Relaxed point defects in CsGaSTe (C2/c)

Each is one defect in a periodic cell, named by the atoms that it adds and removes. Nearby atoms may have rearranged, and its site needn't be the most stable one. Unless it was free, the lattice is the bulk crystal's, which may come from another functional.

Cs in place of one Te atom (Cs17Ga16S16Te15, charge +1), loosely relaxed in r2SCAN:
64
Lattice="11.4777 0 0.0066 0 11.4784 0 -2.8598 0 16.9791" pbc="T T T"
Te 5.105 2.107 1.192
Te 10.717 7.945 1.253
Te 2.176 10.68 1.438
Te 7.889 5.048 1.456
Cs 7.891 10.788 1.937
Cs 5.076 7.883 1.996
Cs 2.076 5.385 2.19
Cs 10.462 2.231 2.432
Ga 3.663 0.773 2.945
Ga 6.365 3.558 2.981
Ga 9.335 6.591 3.018
Ga 0.576 9.315 3.022
S 2.261 2.219 4.05
S 4.969 4.91 4.18
S 7.968 7.957 4.234
S 10.69 10.686 4.245
S 4.986 10.904 4.215
S 7.655 2.191 4.287
S 10.703 5.25 4.276
S 1.939 8.003 4.314
Ga 3.583 3.542 5.404
Ga 6.298 0.794 5.502
Ga 0.578 6.609 5.548
Ga 9.331 9.311 5.494
Cs 4.987 7.916 6.368
Cs -0.711 2.159 6.52
Cs 7.82 5.057 6.517
Cs 2.113 10.832 6.485
Te 2.112 5.041 6.978
Te 7.831 10.805 7.025
Te 4.881 2.169 7.196
Te -0.795 7.968 7.271
Te 9.379 3.55 9.718
Te 3.653 9.294 9.71
Te 6.417 6.525 9.836
Te 0.785 0.677 9.945
Cs 6.551 0.76 10.509
Cs 3.582 3.603 10.536
Cs 0.693 6.364 10.503
Cs 9.333 9.368 10.574
Ga 7.92 5.024 11.324
Ga 2.304 10.631 11.449
Ga -0.714 2.164 11.473
Ga 4.981 7.956 11.497
S 6.598 3.675 12.611
S 9.262 6.328 12.631
S 3.69 0.541 12.69
S 3.621 6.545 12.717
S 0.909 9.242 12.677
S 6.378 9.314 12.742
S -2.064 0.922 12.825
S 0.527 3.517 12.824
Ga 8.24 2.652 13.846
Ga -1.2 4.677 13.861
Ga 2.174 7.815 13.964
Ga 5.11 10.762 13.993
Cs 1.084 0.359 14.804
Cs 3.62 3.619 14.836
Cs -2.139 9.314 14.846
Cs 6.44 6.464 14.919
Te 6.667 0.99 15.492
Te 0.482 6.276 15.473
Te 3.673 9.236 15.667
Cs -1.215 2.529 16.775

Cs in place of one Te atom (Cs17Ga16S16Te15, charge +3), loosely relaxed in r2SCAN:
64
Lattice="11.4777 0 0.0066 0 11.4784 0 -2.8598 0 16.9791" pbc="T T T"
Te 5.006 2.163 1.243
Te 10.889 7.776 1.215
Te 8.025 4.88 1.406
Te 2.151 10.777 1.434
Cs 7.883 10.76 2.041
Cs 2.333 5.023 2.243
Cs 5.031 7.917 2.156
Cs 10.81 1.982 2.438
Ga 3.666 0.771 3.004
Ga 6.448 3.466 2.984
Ga 9.461 6.44 2.964
Ga 0.717 9.22 2.977
S 8.057 7.813 4.128
S 7.774 2.095 4.238
S 5.133 4.87 4.227
S -0.64 5.127 4.224
S 10.758 10.523 4.189
S 5.031 10.888 4.228
S 2.35 2.158 4.263
S 2.055 7.886 4.257
Ga 9.377 9.173 5.411
Ga 6.401 0.748 5.488
Ga 3.746 3.521 5.475
Ga 0.689 6.509 5.491
Cs 5.08 7.87 6.388
Cs 2.14 10.752 6.44
Cs -0.688 2.139 6.5
Cs 7.918 5.014 6.452
Te 2.23 5.012 6.996
Te 7.93 10.696 6.968
Te 5.068 2.16 7.226
Te -0.761 7.846 7.185
Te 3.59 9.342 9.711
Te 9.295 3.652 9.836
Te 0.708 0.74 9.924
Te 6.459 6.474 10.064
Cs 6.383 0.513 10.25
Cs 0.912 6.556 10.236
Cs 3.624 3.598 10.494
Cs 9.325 9.291 10.494
Ga -0.784 2.226 11.427
Ga 4.915 8.011 11.511
Ga 2.207 10.708 11.45
Ga 7.949 4.982 11.569
S 3.562 0.626 12.691
S 3.518 6.653 12.743
S 0.799 9.354 12.678
S -2.072 0.828 12.774
S 0.592 3.501 12.807
S 6.26 9.393 12.776
S 6.657 3.695 13.014
S 9.225 6.267 13.028
Ga 7.63 1.808 13.596
Ga -0.374 5.29 13.613
Ga 2.177 8.06 13.931
Ga 4.856 10.74 13.96
Cs 0.756 0.64 15.011
Cs 3.601 3.562 14.968
Cs -2.097 9.353 14.974
Cs 5.918 6.935 15.152
Te 6.493 0.695 15.557
Te 0.767 6.438 15.556
Te 3.369 9.524 15.738
Cs 8.473 4.385 16.225

Cs in place of one Te atom (Cs17Ga16S16Te15, charge -1), relaxed in r2SCAN:
64
Lattice="11.4777 0 0.0066 0 11.4784 0 -2.8598 0 16.9791" pbc="T T T"
Te 4.935 2.197 1.201
Te 10.655 7.978 1.233
Te 7.879 5.003 1.434
Te 2.204 10.632 1.475
Cs 2.093 5.285 1.744
Cs 5.119 7.891 1.917
Cs 7.873 10.84 1.935
Cs 10.525 2.218 2.355
Ga 3.603 0.791 2.97
Ga 6.314 3.567 2.964
Ga 9.335 6.548 2.977
Ga 0.585 9.256 3.01
S 2.211 2.186 4.143
S 7.642 2.194 4.238
S 4.93 4.927 4.168
S 10.721 5.195 4.21
S 1.955 7.893 4.228
S 7.986 7.914 4.225
S 4.974 10.922 4.207
S 10.725 10.642 4.251
Ga 3.56 3.559 5.405
Ga 6.316 0.79 5.482
Ga 0.599 6.538 5.479
Ga 9.347 9.269 5.486
Cs 4.981 7.889 6.343
Cs 7.859 5.036 6.533
Cs 2.091 10.789 6.522
Cs -0.722 2.162 6.572
Te 2.086 5.019 6.999
Te 7.848 10.783 7.004
Te 4.91 2.184 7.168
Te -0.773 7.894 7.229
Te 3.745 9.424 9.648
Te 6.546 6.655 9.745
Te 9.445 3.555 9.858
Te 0.797 0.867 10.061
Cs 6.584 0.752 10.436
Cs 3.573 3.731 10.427
Cs 9.485 9.383 10.638
Cs 0.553 6.162 11.1
Ga 7.846 5.027 11.357
Ga 5.106 8.072 11.42
Ga 2.389 10.754 11.407
Ga -0.832 2.125 11.784
S 6.336 3.643 12.365
S 3.796 0.62 12.648
S 3.764 6.673 12.64
S 1.108 9.324 12.671
S 6.501 9.413 12.664
S 9.196 0.702 12.781
S 9.085 6.283 12.776
S 0.179 3.415 13.336
Ga 8.044 2.739 13.727
Ga 2.45 7.982 14.018
Ga 5.245 10.854 13.955
Ga -1.697 4.734 14.523
Cs 3.414 3.749 14.705
Cs -2.035 9.144 14.771
Cs 1.411 0.222 14.928
Cs 6.414 6.318 14.902
Te 6.441 1.151 15.507
Te 0.884 6.635 15.504
Te 4.04 9.284 15.665
Cs -1.426 1.939 16.168

Cs in place of one Te atom (Cs17Ga16S16Te15, charge -3), relaxed in r2SCAN:
64
Lattice="11.4777 0 0.0066 0 11.4784 0 -2.8598 0 16.9791" pbc="T T T"
Te 1.682 0.498 0.84
Te 5.183 2.27 1.186
Te 10.945 7.71 1.182
Te 7.875 5.055 1.602
Cs 8.13 10.668 1.928
Cs 2.391 4.963 1.96
Cs 4.975 7.959 2.052
Ga 3.451 0.988 2.673
Cs 10.542 2.1 2.71
Ga 1.189 9.408 2.862
Ga 9.547 6.54 3.007
Ga 6.395 3.481 3.099
S 4.805 10.95 3.909
S 2.251 2.231 4.215
S 8.094 7.849 4.202
S -0.706 5.102 4.32
S 10.749 10.574 4.3
S 7.641 2.051 4.374
S 5.021 4.816 4.369
S 2.217 7.523 4.447
Ga 6.167 0.605 5.373
Ga 9.418 9.227 5.48
Ga 3.591 3.461 5.582
Ga 0.743 6.372 5.607
Cs 2.139 10.613 6.273
Cs 7.946 5.042 6.495
Cs 4.95 7.622 6.493
Cs -0.874 1.903 6.598
Te 7.624 10.528 6.95
Te 4.885 1.925 7.225
Te 1.992 4.719 7.245
Te -0.74 7.805 7.26
Te 0.881 0.693 9.715
Te 3.699 9.386 9.653
Te 9.309 3.656 9.788
Te 6.544 6.47 9.979
Cs 6.573 0.773 10.447
Cs 9.331 9.206 10.548
Cs 3.635 3.646 10.585
Cs 0.56 6.349 10.812
Ga -0.681 2.098 11.303
Ga 5.024 8.043 11.424
Ga 2.328 10.762 11.384
Ga 7.896 4.908 11.697
S -2.028 0.608 12.38
S 3.714 0.677 12.589
S 0.631 3.425 12.589
S 0.96 9.431 12.645
S 6.468 3.501 12.725
S 3.605 6.765 12.692
S 6.384 9.431 12.664
S 9.227 6.031 13.127
Ga 8.497 2.351 13.733
Ga 5.142 10.925 13.931
Ga 2.278 8.129 14.031
Ga -0.893 4.208 14.374
Cs 0.827 0.77 14.739
Cs 3.495 3.719 14.787
Cs 6.134 6.887 14.913
Cs -1.933 9.295 14.935
Te 6.791 0.756 15.459
Te 0.928 6.651 15.595
Te 3.653 9.653 15.649
Cs 8.074 4.084 16.522

Cs in place of one Te atom (Cs17Ga16S16Te15, charge +2, atomic moments summing to 0.4 μB), relaxed in r2SCAN:
64
Lattice="11.4777 0 0.0066 0 11.4784 0 -2.8598 0 16.9791" pbc="T T T"
Te 5.042 2.14 1.233
Te 10.83 7.86 1.222
Te 7.941 4.952 1.449
Te 2.164 10.767 1.454
Cs 7.921 10.751 1.999
Cs 5.057 7.894 2.105
Cs 2.384 5.016 2.197
Cs 10.803 1.959 2.392
Ga 3.692 0.764 3
Ga 6.432 3.456 3.01
Ga 9.443 6.48 2.978
Ga 0.714 9.226 3.001
S 2.348 2.141 4.243
S 7.793 2.098 4.241
S -0.636 5.128 4.177
S 8.064 7.846 4.179
S 2.068 7.866 4.235
S -0.693 10.544 4.229
S 5.061 10.872 4.217
S 5.111 4.849 4.254
Ga 6.429 0.728 5.484
Ga 3.73 3.485 5.495
Ga 0.701 6.491 5.47
Ga 9.406 9.191 5.467
Cs 5.075 7.861 6.405
Cs 2.174 10.746 6.441
Cs -0.69 2.138 6.472
Cs 7.918 5.018 6.46
Te 2.213 4.996 7.001
Te 7.933 10.704 7.008
Te 5.074 2.115 7.227
Te -0.713 7.825 7.196
Te 3.588 9.336 9.726
Te 9.281 3.641 9.786
Te 0.746 0.71 9.856
Te 6.444 6.482 10.04
Cs 6.448 0.66 10.407
Cs 0.759 6.465 10.409
Cs 3.644 3.623 10.492
Cs 9.308 9.276 10.494
Ga -0.745 2.203 11.353
Ga 4.912 8.014 11.513
Ga 2.203 10.706 11.452
Ga 7.944 4.991 11.556
S -2.068 0.793 12.625
S 0.654 3.513 12.64
S 3.548 0.642 12.693
S 0.783 9.362 12.681
S 3.507 6.661 12.75
S 6.26 9.4 12.776
S 6.654 3.671 12.938
S 9.255 6.26 12.953
Ga 7.967 2.048 13.757
Ga -0.635 4.908 13.803
Ga 2.117 8.024 13.954
Ga 4.88 10.782 13.966
Cs 3.592 3.561 14.908
Cs -2.089 9.331 14.917
Cs 0.656 0.759 14.96
Cs 5.927 6.945 15.081
Te 6.58 0.747 15.529
Te 0.701 6.352 15.527
Te 3.35 9.543 15.725
Cs 8.32 4.504 16.421

Ga in place of one S atom (Cs16Ga17S15Te16, charge +1), loosely relaxed in r2SCAN:
64
Lattice="11.4777 0 0.0066 0 11.4784 0 -2.8598 0 16.9791" pbc="T T T"
Te 5.05 2.035 1.238
Te 7.573 5.119 1.315
Te 2.026 10.811 1.47
Te 11.002 7.407 1.784
Cs 2.517 4.853 1.862
Cs 7.89 10.873 1.9
Cs 10.713 2.189 1.986
Cs 4.885 8.052 1.956
Ga 3.612 0.773 3.013
Ga 6.337 3.493 2.968
Ga 8.777 6.522 3.099
Ga 0.762 9.262 3.152
S 7.669 8.196 4.118
S 7.772 2.197 4.208
S 5.019 4.859 4.247
Ga 10.75 5.72 4.246
S 10.758 10.612 4.245
S 5.026 10.941 4.244
S 2.28 2.193 4.253
S 2.374 8.157 4.387
Ga 1.224 6.526 5.439
Ga 9.286 9.279 5.367
Ga 6.439 0.786 5.465
Ga 3.705 3.481 5.51
Cs -0.681 2.173 6.483
Cs 5.133 8.022 6.528
Cs 7.581 4.877 6.611
Cs 2.185 10.874 6.578
Te -0.93 7.462 6.77
Te 7.975 10.804 7.032
Te 2.393 5.04 7.169
Te 5.029 2.07 7.25
Te 9.344 3.575 9.755
Te 3.589 9.297 9.754
Te 0.721 0.708 9.98
Te 6.472 6.461 9.99
Cs 6.48 0.684 10.525
Cs 0.728 6.427 10.479
Cs 3.627 3.564 10.635
Cs 9.339 9.305 10.55
Ga -0.787 2.205 11.507
Ga 7.979 4.949 11.503
Ga 4.957 7.946 11.515
Ga 2.234 10.673 11.497
S 3.59 0.563 12.738
S -2.135 0.822 12.739
S 0.576 3.571 12.744
S 6.615 3.582 12.738
S 9.331 6.322 12.741
S 3.605 6.565 12.743
S 0.861 9.309 12.727
S 6.332 9.298 12.754
Ga 7.978 2.202 13.96
Ga -0.783 4.956 13.965
Ga 2.232 7.94 13.953
Ga 4.96 10.678 13.968
Cs 3.568 3.566 14.85
Cs -2.144 9.302 14.932
Cs 0.703 0.674 14.953
Cs 6.463 6.422 15.01
Te 6.467 0.714 15.489
Te 0.716 6.466 15.484
Te -2.152 3.577 15.708
Te 3.607 9.293 15.706

Ga in place of one S atom (Cs16Ga17S15Te16, charge +3), loosely relaxed in r2SCAN:
64
Lattice="11.4777 0 0.0066 0 11.4784 0 -2.8598 0 16.9791" pbc="T T T"
Te 4.771 2.441 1.154
Te 7.937 5.104 1.34
Te 2.019 10.89 1.419
Cs 7.404 11.373 1.476
Cs 10.69 2.223 1.931
Cs 2.148 5.061 1.897
Cs 5.071 7.872 1.913
Te 9.935 8.898 2.784
Ga 3.628 0.911 2.939
Ga 6.308 3.671 2.886
Ga 1.005 9.316 3.083
Ga 9.122 6.32 3.269
S 7.726 2.287 4.033
S 5.033 10.965 4.052
S 4.94 4.92 4.215
S -0.665 5.181 4.226
S 2.182 7.853 4.224
S 2.235 2.151 4.251
S 7.431 7.156 4.603
Ga 6.375 0.907 5.215
Ga -0.615 10.513 5.243
Ga 3.641 3.511 5.437
Ga 0.74 6.501 5.442
Ga 8.79 8.644 5.432
Te 8.225 10.913 6.544
Cs -0.457 2.431 6.598
Cs 7.748 4.654 6.733
Cs 4.876 7.695 6.66
Cs 2.571 10.926 6.66
Te 2.193 5.053 7.043
Te -0.631 8.164 6.967
Te 5.083 2.101 7.149
Te 9.421 3.558 9.775
Te 3.637 9.277 9.76
Te 0.756 0.687 9.921
Te 6.538 6.447 9.941
Cs 6.516 0.682 10.533
Cs 0.749 6.419 10.519
Cs 3.635 3.556 10.598
Cs 9.375 9.311 10.61
Ga -0.701 2.191 11.502
Ga 8.022 4.936 11.486
Ga 5.013 7.91 11.489
Ga 2.26 10.672 11.469
S 3.635 0.536 12.711
S -2.084 0.824 12.701
S 0.654 3.56 12.734
S 6.651 3.564 12.698
S -2.092 6.282 12.726
S 3.629 6.543 12.692
S 0.899 9.298 12.692
S 6.377 9.283 12.705
Ga 8.024 2.202 13.92
Ga 2.25 7.91 13.91
Ga 5.013 10.653 13.933
Ga -0.721 4.924 13.964
Cs 3.639 3.58 14.785
Cs -2.095 9.315 14.777
Cs 0.765 0.668 14.876
Cs 6.508 6.418 14.889
Te 6.556 0.67 15.438
Te 0.751 6.456 15.491
Te 3.662 9.226 15.649
Te -2.105 3.543 15.692

Ga in place of one S atom (Cs16Ga17S15Te16, charge -1), relaxed in r2SCAN:
64
Lattice="11.4777 0 0.0066 0 11.4784 0 -2.8598 0 16.9791" pbc="T T T"
Te 5.142 1.988 1.254
Te 7.419 5.319 1.341
Te 2.12 10.755 1.476
Te 11.083 7.37 1.563
Cs 2.6 4.812 1.811
Cs 10.761 1.898 1.913
Cs 7.888 10.746 2.035
Cs 4.84 8.056 2.179
Ga 3.673 0.752 3.031
Ga 6.348 3.595 2.956
Ga 0.745 9.16 3.096
Ga 9.004 6.381 3.301
Ga -0.407 5.099 3.519
S 2.317 2.158 4.225
S 7.776 2.268 4.194
S 10.742 10.552 4.2
S 4.992 4.885 4.295
S 7.801 8.12 4.283
S 5.069 10.954 4.32
S 2.207 8.119 4.481
Ga 0.664 6.514 5.296
Ga 6.448 0.894 5.493
Ga 3.607 3.55 5.544
Ga 9.354 9.268 5.523
Cs -0.672 2.246 6.241
Cs 7.821 5.074 6.524
Cs 5.01 7.921 6.478
Cs 2.092 10.852 6.541
Te 8.002 10.941 7.048
Te 2.138 5.032 7.094
Te -0.782 7.85 7.223
Te 5.042 2.199 7.261
Te 9.313 3.55 9.75
Te 3.602 9.318 9.775
Te 0.71 0.714 9.957
Te 6.449 6.451 9.96
Cs 0.705 6.439 10.433
Cs 6.453 0.683 10.498
Cs 3.567 3.602 10.519
Cs 9.318 9.332 10.525
Ga -0.796 2.196 11.498
Ga 7.947 4.94 11.491
Ga 4.968 7.94 11.517
Ga 2.209 10.691 11.497
S 0.56 3.567 12.739
S 6.584 3.576 12.737
S 9.304 6.304 12.737
S 3.6 6.574 12.744
S 0.854 9.312 12.733
S 3.577 0.559 12.754
S 9.328 0.823 12.75
S 6.321 9.288 12.783
Ga 7.944 2.192 13.961
Ga -0.794 4.955 13.964
Ga 2.221 7.938 13.96
Ga 4.945 10.672 13.988
Cs 3.572 3.586 14.924
Cs 0.684 0.68 14.995
Cs -2.138 9.236 15.033
Cs 6.452 6.423 15.131
Te 6.456 0.692 15.514
Te 0.719 6.451 15.486
Te -2.188 3.581 15.696
Te 3.569 9.302 15.73

Ga in place of one S atom (Cs16Ga17S15Te16, charge -3), relaxed in r2SCAN:
64
Lattice="11.4777 0 0.0066 0 11.4784 0 -2.8598 0 16.9791" pbc="T T T"
Te 5.032 2.147 1.241
Te 10.748 7.98 1.189
Te 7.688 5.165 1.359
Te 2.114 10.851 1.439
Cs 10.689 2.049 2.01
Cs 2.086 5.155 2.029
Cs 5.002 7.934 2.136
Cs 7.931 10.714 2.05
Ga 3.645 0.826 3.022
Ga 6.384 3.589 2.953
Ga 0.668 9.249 2.961
Ga 9.524 6.354 3.148
S 7.709 2.171 4.22
S 4.996 4.899 4.236
S 2.104 8.015 4.22
S 8.013 7.963 4.237
S 10.758 10.604 4.235
S 5.042 10.903 4.232
S 2.289 2.219 4.255
Ga -0.726 4.626 4.386
Ga 0.627 6.417 5.351
Ga 6.385 0.795 5.478
Ga 3.62 3.598 5.546
Ga 9.415 9.209 5.512
Cs 5.082 7.905 6.328
Cs 2.186 10.74 6.405
Cs -0.714 1.882 6.494
Cs 7.899 5.087 6.482
Te 7.886 10.766 7.037
Te 5.013 2.139 7.242
Te 2.385 5.197 7.178
Te -0.61 8.016 7.306
Te 3.622 9.304 9.746
Te 9.351 3.56 9.751
Te 0.721 0.707 9.937
Te 6.452 6.423 9.887
Cs 0.731 6.444 10.441
Cs 6.464 0.7 10.493
Cs 3.59 3.607 10.524
Cs 9.306 9.321 10.51
Ga -0.76 2.207 11.506
Ga 7.961 4.958 11.464
Ga 4.999 7.923 11.501
Ga 2.236 10.687 11.472
S 3.574 0.582 12.729
S 6.597 3.602 12.727
S 9.312 6.321 12.726
S 0.859 9.33 12.711
S -2.14 0.856 12.755
S 0.587 3.582 12.759
S 3.605 6.587 12.752
S 6.327 9.308 12.764
Ga 7.949 2.227 13.988
Ga -0.786 4.972 13.987
Ga 2.207 7.946 13.975
Ga 4.958 10.704 13.995
Cs -2.138 9.342 14.925
Cs 0.709 0.7 15.005
Cs 3.583 3.623 14.969
Cs 6.434 6.452 15.068
Te 6.477 0.729 15.533
Te 0.71 6.46 15.535
Te -2.181 3.609 15.714
Te 3.547 9.339 15.716

Ga in place of one S atom (Cs16Ga17S15Te16, charge +2, atomic moments summing to 0.5 μB), relaxed in r2SCAN:
64
Lattice="11.4777 0 0.0066 0 11.4784 0 -2.8598 0 16.9791" pbc="T T T"
Te 5.08 2.05 1.228
Te 7.685 5.022 1.369
Te 2.065 10.781 1.48
Cs 2.513 4.815 1.795
Te 11.073 7.389 1.77
Cs 4.88 8.011 1.918
Cs 7.877 10.901 1.866
Cs 10.754 2.148 1.959
Ga 8.806 6.697 2.884
Ga 3.649 0.775 3.003
Ga 6.338 3.459 3.02
Ga 0.747 9.306 3.154
S 7.713 8.179 4.102
S 2.275 2.178 4.206
S 5.017 4.867 4.244
S 10.757 10.651 4.242
S 5.031 10.912 4.238
S 7.786 2.186 4.256
Ga 10.725 5.671 4.302
S 2.344 8.173 4.412
Ga 9.294 9.332 5.355
Ga 6.401 0.79 5.468
Ga 3.699 3.457 5.456
Ga 1.224 6.722 5.641
Cs -0.745 2.083 6.512
Cs 5.147 7.969 6.561
Cs 2.212 10.932 6.609
Cs 7.589 4.852 6.658
Te -0.98 7.497 6.811
Te 7.931 10.776 7.013
Te 2.241 4.925 7.092
Te 5.003 2.098 7.249
Te 9.364 3.586 9.757
Te 3.578 9.287 9.756
Te 0.722 0.71 9.957
Te 6.481 6.461 9.959
Cs 6.479 0.683 10.546
Cs 0.716 6.441 10.508
Cs 9.347 9.314 10.594
Cs 3.614 3.57 10.655
Ga -0.774 2.201 11.507
Ga 7.976 4.951 11.499
Ga 4.964 7.936 11.506
Ga 2.225 10.681 11.497
S 3.594 0.553 12.738
S -2.139 0.835 12.736
S 0.577 3.572 12.75
S 6.616 3.577 12.729
S 9.332 6.316 12.74
S 3.599 6.574 12.74
S 0.87 9.307 12.733
S 6.323 9.304 12.743
Ga 7.97 2.204 13.965
Ga -0.787 4.95 13.97
Ga 2.232 7.94 13.968
Ga 4.964 10.677 13.974
Cs 3.581 3.566 14.821
Cs 0.708 0.674 14.943
Cs -2.155 9.308 14.891
Cs 6.48 6.44 14.979
Te 6.472 0.708 15.505
Te 0.704 6.468 15.502
Te -2.172 3.589 15.722
Te 3.618 9.286 15.727

Ga in place of one S atom (Cs16Ga17S15Te16, charge -2, atomic moments summing to 0.3 μB), relaxed in r2SCAN:
64
Lattice="11.4777 0 0.0066 0 11.4784 0 -2.8598 0 16.9791" pbc="T T T"
Te 5.022 2.144 1.237
Te 10.766 7.93 1.22
Te 7.681 5.163 1.351
Te 2.118 10.851 1.455
Cs 10.691 2.016 2.014
Cs 2.155 5.101 2.035
Cs 4.997 7.938 2.136
Cs 7.933 10.705 2.052
Ga 6.385 3.581 2.946
Ga 3.642 0.838 3.019
Ga 0.679 9.234 2.974
Ga 9.468 6.376 3.153
S 7.721 2.171 4.207
S 5.006 4.898 4.232
S 2.12 8.011 4.235
S 7.979 7.974 4.243
S 10.758 10.591 4.233
S 5.029 10.93 4.225
S 2.298 2.208 4.275
Ga -0.669 4.654 4.312
Ga 0.642 6.448 5.366
Ga 6.384 0.812 5.473
Ga 3.637 3.596 5.547
Ga 9.396 9.216 5.507
Cs 5.067 7.93 6.327
Cs 7.87 5.072 6.449
Cs 2.168 10.75 6.413
Cs -0.734 1.898 6.489
Te 7.867 10.772 7.028
Te 5.025 2.154 7.246
Te 2.384 5.191 7.165
Te -0.632 8.006 7.286
Te 9.342 3.583 9.761
Te 3.617 9.322 9.752
Te 0.738 0.721 9.977
Te 6.464 6.458 9.961
Cs 0.729 6.437 10.412
Cs 6.47 0.703 10.464
Cs 3.593 3.607 10.511
Cs 9.317 9.33 10.508
Ga -0.775 2.214 11.503
Ga 7.963 4.958 11.497
Ga 4.968 7.946 11.505
Ga 2.239 10.686 11.491
S 3.588 0.581 12.737
S -2.144 0.849 12.74
S 0.583 3.581 12.748
S 6.595 3.593 12.736
S 9.323 6.322 12.741
S 3.599 6.584 12.743
S 0.861 9.32 12.717
S 6.32 9.31 12.76
Ga 7.952 2.216 13.971
Ga -0.785 4.962 13.973
Ga 2.211 7.944 13.962
Ga 4.949 10.692 13.977
Cs 0.704 0.702 15.017
Cs 3.59 3.615 14.982
Cs -2.131 9.337 14.967
Cs 6.443 6.444 15.088
Te 6.448 0.718 15.5
Te 0.715 6.462 15.506
Te -2.166 3.591 15.71
Te 3.561 9.328 15.712

Ga in place of one Te atom (Cs16Ga17S16Te15, charge +1), relaxed in r2SCAN:
64
Lattice="11.4777 0 0.0066 0 11.4784 0 -2.8598 0 16.9791" pbc="T T T"
Te 5.038 2.171 1.248
Te 10.775 7.912 1.257
Te 7.893 5.026 1.499
Te 2.179 10.744 1.477
Cs 10.752 2.147 2.038
Cs 2.149 5.046 1.993
Cs 7.9 10.789 1.997
Cs 5.022 7.882 2.061
Ga 3.672 0.793 2.991
Ga 6.377 3.531 3.019
Ga 9.404 6.546 3.007
Ga 0.662 9.264 3.01
S 2.281 2.153 4.213
S 4.995 4.89 4.246
S 8.042 7.926 4.236
S -0.704 10.644 4.234
S 5.034 10.912 4.247
S 7.729 2.17 4.278
S 10.758 5.191 4.267
S 2.012 7.891 4.265
Ga 6.375 0.794 5.517
Ga 3.626 3.52 5.468
Ga 0.643 6.54 5.517
Ga 9.405 9.285 5.477
Cs -0.749 2.196 6.262
Cs 5.048 7.88 6.321
Cs 7.858 5.072 6.436
Cs 2.168 10.762 6.414
Te 2.132 4.996 7.037
Te 7.924 10.787 7.038
Te 4.954 2.148 7.25
Te -0.714 7.953 7.254
Te 9.295 3.641 9.674
Te 3.697 9.218 9.66
Te 6.468 6.444 9.959
Cs 6.475 0.697 10.462
Cs 0.735 6.432 10.464
Cs 3.75 3.756 10.57
Cs 9.156 9.165 10.579
Ga 0.742 0.696 10.753
Ga -0.9 2.346 11.447
Ga 2.381 10.516 11.409
Ga 7.962 4.956 11.502
Ga 4.995 7.927 11.521
S 3.61 0.54 12.656
S 9.314 0.859 12.679
S 0.574 3.602 12.694
S 6.609 3.578 12.725
S 9.328 6.303 12.746
S 3.604 6.588 12.747
S 0.879 9.288 12.652
S 6.327 9.31 12.76
Ga 7.96 2.206 13.971
Ga -0.777 4.952 13.985
Ga 2.216 7.946 13.969
Ga 4.954 10.686 13.979
Cs 3.596 3.587 14.931
Cs -2.131 9.34 14.928
Cs 0.714 0.694 15.016
Cs 6.455 6.427 15.04
Te 6.451 0.719 15.493
Te 0.717 6.463 15.502
Te -2.12 3.535 15.712
Te 3.535 9.358 15.712

Ga in place of one Te atom (Cs16Ga17S16Te15, charge +3), loosely relaxed in r2SCAN:
64
Lattice="11.4777 0 0.0066 0 11.4784 0 -2.8598 0 16.9791" pbc="T T T"
Te 5.023 2.152 1.263
Te 10.865 7.802 1.261
Te 7.947 4.943 1.456
Te 2.158 10.753 1.453
Cs 2.179 4.999 2.075
Cs 7.879 10.769 2.105
Cs 10.776 2.117 2.209
Cs 5.022 7.892 2.211
Ga 3.654 0.772 3.01
Ga 6.406 3.501 3.017
Ga 9.429 6.466 2.996
Ga 0.701 9.229 3.009
S 2.306 2.156 4.238
S 5.041 4.882 4.228
S 8.052 7.857 4.18
S 10.767 10.584 4.201
S 7.756 2.135 4.258
S -0.688 5.134 4.252
S 2.039 7.871 4.269
S 5.02 10.906 4.256
Ga 9.395 9.226 5.427
Ga 6.391 0.778 5.499
Ga 3.669 3.527 5.464
Ga 0.66 6.51 5.491
Cs -0.705 2.12 6.372
Cs 7.891 5.03 6.44
Cs 5.049 7.874 6.37
Cs 2.136 10.762 6.433
Te 2.17 5.005 7.016
Te 7.913 10.722 6.99
Te 5.028 2.182 7.22
Te -0.756 7.88 7.2
Te 9.329 3.589 9.837
Te 3.62 9.317 9.765
Te 0.723 0.728 9.955
Te 6.471 6.466 10.071
Cs 0.921 6.575 10.243
Cs 6.358 0.507 10.256
Cs 3.556 3.581 10.452
Cs 9.347 9.371 10.45
Ga -0.751 2.205 11.47
Ga 7.975 4.963 11.493
Ga 2.228 10.701 11.488
Ga 4.939 7.984 11.569
S 3.592 0.609 12.724
S 0.828 9.335 12.71
S -2.036 0.807 12.826
S 0.652 3.479 12.829
S 3.547 6.622 12.788
S 6.295 9.355 12.818
S 6.799 3.726 13.125
S 9.237 6.147 13.098
Ga -0.273 5.228 13.746
Ga 7.701 1.742 13.752
Ga 2.21 8.04 13.961
Ga 4.877 10.7 13.982
Ga 8.621 4.348 14.858
Cs 0.782 0.62 15.088
Cs 3.628 3.573 15.057
Cs -2.108 9.336 15.055
Cs 5.98 6.852 15.29
Te 6.435 0.685 15.622
Te 0.781 6.492 15.622
Te 3.417 9.479 15.771
